Relaxed structures: Fm-3m Ca(111) on P63/mmc NbSe2(0001)

7 cells of Ca(111) on 9 of NbSe2(0001), with [3-1-2] along [11-20]; the film is strained by +0.1% and +0.1% in the plane and +0.1% along its normal. The learned potential PET-MAD placed the film on the substrate, for up to three pairs of terminations. DFT then relaxed up to 6 Å on each side of the interface, with the rest of the substrate held and the rest of the film rigid, and the same atoms of each slab alone.

The interface (Ca28Nb18Se36), relaxed in r2SCAN+rVV10:
82
Lattice="10.3998 0 0 -5.1999 9.0065 0 0 0 34.56" pbc="T T F"
Se -0.009 2.002 6.689
Se 3.458 2.002 6.689
Se 6.924 2.002 6.689
Se -1.742 5.004 6.689
Se 1.724 5.004 6.689
Se 5.191 5.004 6.689
Se -3.475 8.006 6.689
Se -0.009 8.006 6.689
Se 3.458 8.006 6.689
Nb 3.461 0.002 8.357
Nb 6.927 0.002 8.357
Nb 10.394 0.002 8.357
Nb 1.728 3.004 8.357
Nb 5.194 3.004 8.357
Nb 8.661 3.004 8.357
Nb -0.006 6.006 8.357
Nb 3.461 6.006 8.357
Nb 6.927 6.006 8.357
Se -0.006 2.007 10.006
Se 3.461 2.007 10.006
Se 6.927 2.007 10.006
Se -1.739 5.009 10.006
Se 1.727 5.009 10.006
Se 5.194 5.009 10.006
Se -3.472 8.011 10.006
Se -0.006 8.011 10.006
Se 3.461 8.011 10.006
Se 1.738 1.003 12.959
Se 5.219 1.016 12.99
Se 8.652 0.993 12.985
Se 0.005 3.985 12.989
Se 3.488 3.999 12.989
Se 6.954 3.978 12.991
Se -1.717 6.997 12.959
Se 1.734 7.009 12.992
Se 5.2 6.994 12.957
Nb 3.481 0.01 14.588
Nb 6.924 0.011 14.636
Nb 1.748 3.002 14.609
Nb 5.224 3.007 14.637
Nb 8.671 2.972 14.635
Nb 0.004 5.991 14.61
Nb 3.466 6.005 14.61
Nb 6.942 5.986 14.588
Nb 5.185 9.005 14.588
Se 1.733 0.99 16.251
Se 5.165 1.012 16.335
Se 8.68 0.952 16.334
Se 0.024 3.984 16.345
Se 3.478 4.019 16.345
Se 6.977 4.026 16.33
Se -1.73 7.008 16.253
Se 1.719 6.995 16.345
Se 5.21 6.997 16.253
Ca -3.466 7.999 18.22
Ca 6.827 0.01 18.385
Ca 1.817 2.808 18.38
Ca 8.725 2.89 18.384
Ca 5.283 3.097 18.381
Ca -0.192 6.029 18.383
Ca 3.59 6.155 18.385
Ca 3.353 0.655 21.418
Ca -2.793 5.786 21.427
Ca 4.722 8.545 21.42
Ca 6.963 1.993 21.719
Ca 0.271 3.35 21.69
Ca 3.937 4.526 21.696
Ca 1.083 7.112 21.69
Ca 1.003 1.116 24.818
Ca 4.717 2.403 24.818
Ca -1.968 3.689 24.818
Ca 1.746 4.976 24.818
Ca 5.46 6.263 24.818
Ca -1.226 7.549 24.818
Ca 2.489 8.836 24.818
Ca 5.453 0.259 27.96
Ca 9.167 1.546 27.96
Ca 2.481 2.832 27.96
Ca 6.196 4.119 27.96
Ca -0.49 5.406 27.96
Ca 3.224 6.692 27.96
Ca -3.461 7.979 27.96

The strained slab of Fm-3m Ca(111) alone (Ca28), relaxed in r2SCAN+rVV10:
28
Lattice="10.3998 0 0 -5.1999 9.0065 0 0 0 23.04" pbc="T T F"
Ca 5.465 0.275 6.793
Ca 9.182 1.56 6.797
Ca 2.495 2.847 6.791
Ca 6.21 4.133 6.793
Ca -0.476 5.42 6.792
Ca 3.237 6.706 6.792
Ca -3.448 7.992 6.79
Ca 3.24 0.69 9.914
Ca 6.956 1.977 9.917
Ca 0.272 3.264 9.915
Ca 3.985 4.548 9.915
Ca -2.7 5.836 9.915
Ca 1.015 7.125 9.917
Ca 4.728 8.409 9.915
Ca 1.012 1.113 13.108
Ca 4.726 2.399 13.108
Ca -1.96 3.686 13.108
Ca 1.754 4.972 13.108
Ca 5.469 6.259 13.108
Ca -1.217 7.546 13.108
Ca 2.497 8.832 13.108
Ca 5.461 0.255 16.25
Ca 9.176 1.542 16.25
Ca 2.49 2.829 16.25
Ca 6.204 4.115 16.25
Ca -0.481 5.402 16.25
Ca 3.233 6.689 16.25
Ca -3.453 7.975 16.25
